Relaxed structures: R-3m KLaTe2(0001) on P21 Te2O5(001)

4 cells of KLaTe2(0001) on 3 of Te2O5(001), with [11-20] along [010]; the film is strained by −0.2% and −0.9% in the plane and +0.5% along its normal. The learned potential PET-MAD placed the film on the substrate, for up to three pairs of terminations. DFT then relaxed up to 6 Å on each side of the interface, with the rest of the substrate held and the rest of the film rigid, and the same atoms of each slab alone.

The interface (12 K, 12 La, 90 O and 60 Te atoms), relaxed in r2SCAN+rVV10:
174
Lattice="4.6808 0 0 0 16.1119 0 0 0 64" pbc="T T F"
O 1.762 0.84 7.527
O 1.762 6.211 7.527
O 1.762 11.581 7.527
Te 0.272 1.297 8.412
Te 0.272 6.667 8.412
Te 0.272 12.038 8.412
O 0.951 2.681 9.64
O 0.951 8.052 9.64
O 0.951 13.422 9.64
O 0.422 5.297 9.794
O 0.422 10.668 9.794
O 0.422 16.038 9.794
O 2.999 1.237 10.611
O 3.069 3.908 10.648
O 2.999 6.608 10.611
O 3.069 9.278 10.648
O 2.999 11.978 10.611
O 3.069 14.649 10.648
Te 1.829 2.623 11.324
Te 1.829 7.994 11.324
Te 1.829 13.364 11.324
Te 4.152 5.284 11.472
Te 4.152 10.654 11.472
Te 4.152 16.025 11.472
O 0.733 3.983 12.143
O 0.733 9.354 12.143
O 0.733 14.724 12.143
O 0.676 1.296 12.168
O 0.676 6.667 12.168
O 0.676 12.037 12.168
O 2.795 2.541 12.984
O 2.795 7.911 12.984
O 2.795 13.282 12.984
O 3.325 5.239 13.165
O 3.325 10.61 13.165
O 3.325 15.981 13.165
Te 2.35 1.25 14.345
Te 2.35 6.62 14.345
Te 2.35 11.991 14.345
O 3.993 1.565 15.181
O 3.993 6.936 15.181
O 3.993 12.306 15.181
O 1.652 2.971 15.278
O 1.652 8.341 15.278
O 1.652 13.712 15.278
Te 0.009 3.286 16.114
Te 0.009 8.656 16.114
Te 0.009 14.027 16.114
O 0.985 4.667 17.294
O 0.985 10.037 17.294
O 0.985 15.408 17.294
O 0.438 2.013 17.477
O 0.438 7.383 17.477
O 0.438 12.754 17.477
O 3.051 0.617 18.316
O 3.064 3.296 18.278
O 3.051 5.987 18.316
O 3.064 8.667 18.278
O 3.051 11.358 18.316
O 3.064 14.037 18.278
Te 1.836 4.66 18.947
Te 1.836 10.031 18.947
Te 1.836 15.402 18.947
Te 4.176 1.944 19.14
Te 4.176 7.314 19.14
Te 4.176 12.685 19.14
O 0.71 0.617 19.77
O 0.724 3.308 19.808
O 0.71 5.987 19.77
O 0.724 8.679 19.808
O 0.71 11.358 19.77
O 0.724 14.049 19.808
O 2.779 4.591 20.609
O 2.779 9.962 20.609
O 2.779 15.333 20.609
O 3.325 1.937 20.792
O 3.325 7.308 20.792
O 3.325 12.679 20.792
Te 2.35 3.318 21.972
Te 2.35 8.689 21.972
Te 2.35 14.06 21.972
O 3.993 3.634 22.808
O 3.993 9.004 22.808
O 3.993 14.375 22.808
O 1.652 5.039 22.905
O 1.652 10.41 22.905
O 1.652 15.78 22.905
Te 0.009 5.354 23.741
Te 0.009 10.725 23.741
Te 0.009 16.096 23.741
O 0.949 1.329 24.97
O 0.941 6.691 24.997
O 0.97 12.084 24.958
O 0.409 4.05 25.094
O 0.399 9.421 25.093
O 0.402 14.806 25.113
O 3.086 2.525 25.973
O 2.933 5.217 25.975
O 3.109 7.862 26.028
O 2.899 10.565 25.991
O 2.934 15.96 25.997
O 3.132 13.258 26.062
Te 1.786 1.281 26.649
Te 1.782 6.628 26.679
Te 1.786 12.033 26.651
Te 4.14 3.926 26.755
Te 4.139 9.296 26.764
Te 4.168 14.701 26.805
O 0.738 2.695 27.441
O 0.528 10.761 27.44
O 0.593 0.011 27.506
O 0.561 5.349 27.501
O 0.788 8.098 27.451
O 0.779 13.461 27.46
O 2.701 1.248 28.357
O 3.227 3.813 28.424
O 2.691 6.554 28.424
O 2.611 11.866 28.42
O 3.379 9.21 28.537
O 3.341 14.639 28.548
Te 2.139 10.334 29.505
Te 2.444 5.081 29.656
Te 2.599 16.009 29.718
O 4 0.568 30.626
O 3.884 5.248 30.716
O 3.142 10.801 30.924
K 4.559 2.892 32.228
K 0.322 11.17 32.617
Te 2.463 4.378 34.593
Te 0.181 0.38 34.676
Te 0.193 8.432 34.689
Te 2.575 12.508 34.721
La 2.523 1.712 36.421
La 0.162 5.74 36.383
La 2.536 9.761 36.443
La 0.211 13.833 36.451
Te 0.188 3.056 38.252
Te 2.529 7.084 38.252
Te 0.188 11.112 38.252
Te 2.529 15.14 38.252
K 0.187 0.375 40.523
K 2.528 4.403 40.523
K 0.187 8.431 40.523
K 2.528 12.459 40.523
Te 2.527 1.722 42.795
Te 0.187 5.75 42.795
Te 2.527 9.778 42.795
Te 0.187 13.806 42.795
La 0.188 3.059 44.586
La 2.528 7.087 44.586
La 0.188 11.115 44.586
La 2.528 15.143 44.586
Te 0.188 0.371 46.379
Te 2.529 4.399 46.379
Te 0.188 8.427 46.379
Te 2.529 12.455 46.379
K 2.528 1.717 48.65
K 0.187 5.745 48.65
K 2.528 9.773 48.65
K 0.187 13.801 48.65
Te 0.187 3.064 50.922
Te 2.527 7.092 50.922
Te 0.187 11.12 50.922
Te 2.527 15.148 50.922
La 0.188 0.351 52.708
La 2.528 4.425 52.695
La 0.188 8.408 52.708
La 2.528 12.481 52.695
Te 2.53 1.688 54.507
Te 0.19 5.761 54.474
Te 2.53 9.744 54.507
Te 0.19 13.816 54.474
K 0.191 3.073 56.403
K 0.191 11.129 56.403

The strained slab of R-3m KLaTe2(0001) alone (12 K, 12 La and 24 Te atoms), relaxed in r2SCAN+rVV10:
48
Lattice="4.6808 0 0 0 16.1119 0 0 0 38.4" pbc="T T F"
K 0.203 3.089 7.389
K 0.203 11.146 7.389
Te 0.203 0.392 9.289
Te 2.543 4.477 9.267
Te 0.202 8.448 9.289
Te 2.543 12.533 9.268
La 2.542 1.738 11.068
La 0.202 5.804 11.081
La 2.542 9.793 11.069
La 0.202 13.86 11.081
Te 0.202 3.093 12.866
Te 2.542 7.121 12.866
Te 0.202 11.149 12.866
Te 2.542 15.177 12.866
K 0.201 0.412 15.136
K 2.541 4.44 15.136
K 0.201 8.468 15.136
K 2.541 12.496 15.136
Te 2.54 1.759 17.409
Te 0.2 5.787 17.409
Te 2.54 9.815 17.409
Te 0.2 13.843 17.409
La 0.201 3.097 19.2
La 2.542 7.125 19.2
La 0.201 11.153 19.2
La 2.542 15.181 19.2
Te 0.202 0.408 20.993
Te 2.542 4.436 20.993
Te 0.202 8.464 20.993
Te 2.542 12.492 20.993
K 2.541 1.755 23.263
K 0.201 5.783 23.263
K 2.541 9.811 23.263
K 0.201 13.839 23.263
Te 0.2 3.102 25.536
Te 2.54 7.13 25.536
Te 0.2 11.158 25.536
Te 2.54 15.186 25.536
La 0.201 0.389 27.322
La 2.541 4.462 27.308
La 0.201 8.445 27.322
La 2.541 12.518 27.308
Te 2.543 1.725 29.12
Te 0.204 5.798 29.088
Te 2.543 9.781 29.12
Te 0.204 13.854 29.088
K 0.204 3.111 31.016
K 0.204 11.166 31.016
